Relaxed structures: R-3m CdCN2(01-12) on P4/nmm WO3(001)

3 cells of CdCN2(01-12) on 2 of WO3(001), with [01-1-1] along [100]; the film is strained by +0.6% and +0.1% in the plane and +0.1% along its normal. The learned potential PET-MAD placed the film on the substrate, for up to three pairs of terminations. DFT then relaxed up to 6 Å on each side of the interface, with the rest of the substrate held and the rest of the film rigid, and the same atoms of each slab alone.

The strained slab of R-3m CdCN2(01-12) alone (21 C, 21 Cd and 42 N atoms), relaxed in r2SCAN+rVV10:
84
Lattice="5.3025 0 0 0 10.6049 0 0 0 30.72" pbc="T T F"
N 5.047 2.667 6.614
N 5.047 6.202 6.614
N 5.047 9.737 6.614
C 0.919 2.668 6.935
C 0.919 6.203 6.935
C 0.919 9.738 6.935
Cd 3.643 0.901 7.023
Cd 3.643 4.436 7.022
Cd 3.643 7.971 7.022
N 2.114 2.669 7.277
N 2.114 6.204 7.277
N 2.114 9.739 7.277
N 3.786 0.901 9.347
N 3.786 4.436 9.347
N 3.786 7.971 9.347
Cd 2.283 2.671 9.703
Cd 2.283 6.206 9.703
Cd 2.283 9.742 9.703
C 4.938 0.903 9.765
C 4.938 4.438 9.765
C 4.938 7.973 9.765
N 0.792 0.905 10.179
N 0.792 4.44 10.179
N 0.792 7.975 10.179
N 2.603 2.628 12.032
N 2.603 6.163 12.032
N 2.603 9.698 12.032
Cd 1.067 0.941 12.533
C 3.722 2.706 12.533
Cd 1.067 4.476 12.533
C 3.722 6.241 12.533
Cd 1.067 8.011 12.533
C 3.722 9.776 12.533
N 4.841 2.781 13.034
N 4.841 6.316 13.034
N 4.841 9.851 13.034
N 1.413 0.86 14.856
N 1.413 4.395 14.856
N 1.413 7.93 14.856
C 2.532 0.939 15.358
Cd 5.18 2.709 15.358
C 2.532 4.474 15.358
Cd 5.18 6.244 15.358
C 2.532 8.009 15.358
Cd 5.18 9.779 15.358
N 3.651 1.013 15.859
N 3.651 4.548 15.859
N 3.651 8.083 15.859
N 0.223 2.628 17.681
N 0.223 6.163 17.681
N 0.223 9.698 17.681
Cd 3.989 0.941 18.183
C 1.341 2.706 18.183
Cd 3.989 4.476 18.183
C 1.341 6.241 18.183
Cd 3.989 8.011 18.183
C 1.341 9.776 18.183
N 2.461 2.781 18.684
N 2.461 6.316 18.684
N 2.461 9.851 18.684
N 4.276 0.968 20.535
N 4.276 4.503 20.535
N 4.276 8.038 20.535
C 0.133 0.971 20.94
C 0.133 4.506 20.94
C 0.133 8.041 20.94
Cd 2.79 2.737 21.021
Cd 2.79 6.272 21.021
Cd 2.79 9.807 21.021
N 1.286 0.974 21.348
N 1.286 4.509 21.348
N 1.286 8.043 21.348
N 2.941 2.741 23.457
N 2.941 6.276 23.457
N 2.941 9.811 23.457
Cd 1.419 0.974 23.699
Cd 1.419 4.509 23.699
Cd 1.419 8.044 23.699
C 4.139 2.74 23.784
C 4.139 6.275 23.784
C 4.139 9.81 23.784
N 0.014 2.739 24.085
N 0.014 6.274 24.085
N 0.014 9.809 24.085
